Relaxed crystal structures

SrLaFeTiO6 (F-43m), relaxed in r2SCAN+U:
{"group": "F-43m", "cell": {"a": 7.843}, "sites": [["Sr", "4a", 0, 0, 0], ["La", "4b", 0.5, 0.5, 0.5], ["Fe", "4c", 0.25, 0.25, 0.25], ["Ti", "4d", 0.75, 0.75, 0.75], ["O", "24g", 0.5029, 0.25, 0.25]]}

SrLaFeSnO6 (Pc), relaxed in r2SCAN+U:
{"group": "Pn", "cell": {"a": 5.644, "b": 5.68, "c": 7.989, "beta": 89.87}, "sites": [["Fe", "2a", 0, 0.2518, 0], ["Sn", "2a", 0.5002, 0.7466, -0.0005], ["La", "2a", 0.9912, 0.7874, 0.249], ["Sr", "2a", 0.0059, 0.723, 0.7496], ["O", "2a", 0.067, 0.2292, 0.247], ["O", "2a", 0.9171, 0.2639, 0.7512], ["O", "2a", 0.7244, 0.0292, 0.0373], ["O", "2a", 0.2887, 0.4579, 0.9575], ["O", "2a", 0.2205, 0.973, 0.9613], ["O", "2a", 0.7923, 0.5372, 0.0416]]}

La2FeAlO6 (R-3), relaxed in r2SCAN+U:
{"group": "R-3", "cell": {"a": 5.491, "c": 13.293}, "sites": [["Fe", "3a", 0, 0, 0], ["Al", "3b", 0, 0, 0.5], ["La", "6c", 0, 0, 0.2504], ["O", "18f", 0.1162, 0.3433, 0.0852]]}

BaPbLaFeO6 (Pc), relaxed in r2SCAN+U:
{"group": "Pn", "cell": {"a": 5.801, "b": 5.865, "c": 8.203, "beta": 89.73}, "sites": [["Fe", "2a", 0, 0.2526, 0], ["Pb", "2a", 0.5002, 0.7394, 0.0009], ["La", "2a", 0.9874, 0.7968, 0.2493], ["Ba", "2a", 0.0028, 0.7374, 0.7503], ["O", "2a", 0.0517, 0.2182, 0.24], ["O", "2a", 0.9027, 0.26, 0.7594], ["O", "2a", 0.7469, 0.0182, 0.0321], ["O", "2a", 0.2854, 0.4463, 0.9519], ["O", "2a", 0.2304, 0.9931, 0.9652], ["O", "2a", 0.8061, 0.5326, 0.0487]]}

NaLaBiFeO6 (P21), relaxed in r2SCAN+U:
{"group": "P2_1", "cell": {"a": 5.626, "b": 5.636, "c": 8.089, "beta": 89.77}, "sites": [["Fe", "2a", 0.7531, 0.5, 0.7368], ["Bi", "2a", 0.2493, -0.0015, 0.7325], ["La", "2a", 0.7441, 0.0339, -0.0004], ["Na", "2a", 0.7522, 0.9739, 0.5015], ["O", "2a", 0.8256, 0.4854, 1.0012], ["O", "2a", 0.6579, 0.5408, 0.5102], ["O", "2a", 0.4756, 0.281, 0.8051], ["O", "2a", 0.0533, 0.6819, 0.7222], ["O", "2a", 0.9364, 0.1962, 0.7212], ["O", "2a", 0.5374, 0.7731, 0.8049]]}

BaPbLaFeO6 (P1), relaxed in r2SCAN+U:
{"group": "P1", "cell": {"a": 5.791, "b": 5.793, "c": 5.798, "alpha": 119.48, "beta": 119.5, "gamma": 90.26}, "sites": [["Ba", "1a", 0, 0, 0], ["Pb", "1a", 0.751, 0.2523, 0.503], ["La", "1a", 0.4871, 0.5192, 0.0036], ["Fe", "1a", 0.2498, 0.7506, 0.5022], ["O", "1a", 0.0572, 0.4554, 0.4918], ["O", "1a", 0.0617, 0.5305, 0.02], ["O", "1a", 0.4727, 0.9445, 0.9864], ["O", "1a", 0.4853, 0.0924, 0.5946], ["O", "1a", 0.5316, 0.5456, 0.4689], ["O", "1a", 0.9403, 0.9183, 0.4596]]}

BaPbLaFeO6 (P1), relaxed in HSE06:
{"group": "P1", "cell": {"a": 5.777, "b": 5.783, "c": 5.77, "alpha": 119.58, "beta": 119.49, "gamma": 90.36}, "sites": [["Ba", "1a", 0, 0, 0], ["Pb", "1a", 0.7514, 0.2526, 0.5037], ["La", "1a", 0.4863, 0.5205, 0.0044], ["Fe", "1a", 0.2491, 0.7506, 0.5027], ["O", "1a", 0.0578, 0.4544, 0.4931], ["O", "1a", 0.0609, 0.5305, 0.0193], ["O", "1a", 0.4738, 0.9457, 0.9885], ["O", "1a", 0.4874, 0.094, 0.5958], ["O", "1a", 0.5327, 0.544, 0.4671], ["O", "1a", 0.9395, 0.9186, 0.46]]}

NaLaFeNbO6 (P21), relaxed in r2SCAN+U:
{"group": "P2_1", "cell": {"a": 5.53, "b": 5.544, "c": 7.93, "beta": 90.09}, "sites": [["Fe", "2a", 0.7501, 0.5, 0.746], ["Nb", "2a", 0.2477, -0.0024, 0.7282], ["La", "2a", 0.7471, 0.0219, 0.0007], ["Na", "2a", 0.7562, 0.9829, 0.5], ["O", "2a", 0.8191, 0.4853, 0.0005], ["O", "2a", 0.6757, 0.5116, 0.501], ["O", "2a", 0.474, 0.264, 0.7973], ["O", "2a", 0.0415, 0.7106, 0.7247], ["O", "2a", 0.9702, 0.2074, 0.7252], ["O", "2a", 0.5225, 0.7717, 0.7979]]}

BaPbLaFeO6 (P-1), relaxed in r2SCAN+U:
{"group": "P-1", "cell": {"a": 5.837, "b": 5.847, "c": 8.161, "alpha": 89.54, "beta": 89.8, "gamma": 90.23}, "sites": [["Fe", "1c", 0, 0.5, 0], ["Fe", "1f", 0.5, 0, 0.5], ["Pb", "1d", 0.5, 0, 0], ["Pb", "1g", 0, 0.5, 0.5], ["La", "2i", 0.995, 0.0325, 0.249], ["Ba", "2i", 0.5063, 0.5185, 0.2504], ["O", "2i", 0.0583, 0.4564, 0.2398], ["O", "2i", 0.4113, 1.0087, 0.2596], ["O", "2i", 0.7425, 0.2753, 0.0308], ["O", "2i", 0.2003, 0.216, 0.9546], ["O", "2i", 0.7775, 0.794, 0.4536], ["O", "2i", 0.2718, 0.7471, 0.5346]]}

LaBiFeAuO6 (Pc), relaxed in r2SCAN+U:
{"group": "Pn", "cell": {"a": 5.14, "b": 5.45, "c": 9.829, "beta": 85.71}, "sites": [["Fe", "2a", 0, 0.2545, 0], ["Au", "2a", 0.4929, 0.758, 0.0024], ["La", "2a", 0.9722, 0.7849, 0.2457], ["Bi", "2a", 0.0084, 0.699, 0.7509], ["O", "2a", 0.1139, 0.2389, 0.186], ["O", "2a", 0.8891, 0.2996, 0.812], ["O", "2a", 0.7122, 0.0221, 0.0783], ["O", "2a", 0.281, 0.4929, 0.9263], ["O", "2a", 0.2423, 0.9869, 0.9232], ["O", "2a", 0.7368, 0.5219, 0.0868]]}

BaPbLaFeO6 (P21), relaxed in r2SCAN+U:
{"group": "P2_1", "cell": {"a": 5.791, "b": 5.823, "c": 8.263, "beta": 89.84}, "sites": [["Fe", "2a", 0.7559, 0.5, 0.7557], ["Pb", "2a", 0.2524, 0.0006, 0.7487], ["La", "2a", 0.7491, 0.0382, -0.0007], ["Ba", "2a", 0.7581, 0.9801, 0.5002], ["O", "2a", 0.829, 0.4738, 0.9943], ["O", "2a", 0.7031, 0.5026, 0.5124], ["O", "2a", 0.4783, 0.2884, 0.8052], ["O", "2a", 0.0335, 0.6972, 0.7389], ["O", "2a", 0.9495, 0.2135, 0.7373], ["O", "2a", 0.5421, 0.7711, 0.8054]]}

KLaBiFeO6 (C2/c), relaxed in r2SCAN+U:
{"group": "C2/c", "cell": {"a": 8.06, "b": 8.286, "c": 7.976, "beta": 90.22}, "sites": [["K", "4e", 0, 0.5028, 0.25], ["La", "4e", 0, 0.0068, 0.25], ["Bi", "4c", 0.25, 0.25, 0], ["Fe", "4d", 0.25, 0.25, 0.5], ["O", "8f", 0.0061, 0.2348, 0.5478], ["O", "8f", 0.1996, 0.239, 0.2569], ["O", "8f", 0.2263, 0.0037, 0.5]]}

KLaBiFeO6 (P21), relaxed in r2SCAN+U:
{"group": "P2_1", "cell": {"a": 5.738, "b": 5.716, "c": 8.129, "beta": 89.88}, "sites": [["Fe", "2a", 0.7516, 0.5, 0.7476], ["Bi", "2a", 0.2546, -0.0007, 0.7411], ["La", "2a", 0.7594, 0.0154, -0.0003], ["K", "2a", 0.7623, 0.9926, 0.501], ["O", "2a", 0.8035, 0.489, 0.9978], ["O", "2a", 0.7091, 0.5009, 0.511], ["O", "2a", 0.4911, 0.2684, 0.8019], ["O", "2a", 0.0191, 0.7195, 0.7556], ["O", "2a", 0.9741, 0.2307, 0.7562], ["O", "2a", 0.5229, 0.7595, 0.8017]]}

KLaBiFeO6 (C2/m), relaxed in r2SCAN+U:
{"group": "C2/m", "cell": {"a": 8.049, "b": 8.172, "c": 8.108, "beta": 90.05}, "sites": [["Fe", "4i", 0.2505, 0, 0.2522], ["Bi", "4i", 0.754, 0, 0.2583], ["La", "4g", 0, 0.2619, 0], ["K", "4h", 0, 0.2583, 0.5], ["O", "4i", 0.2985, 0, 0.0025], ["O", "4i", 0.2173, 0, 0.489], ["O", "4i", 0.4952, 0, 0.2611], ["O", "4i", 0.0066, 0, 0.1892], ["O", "8j", 0.2515, 0.2456, 0.2152]]}
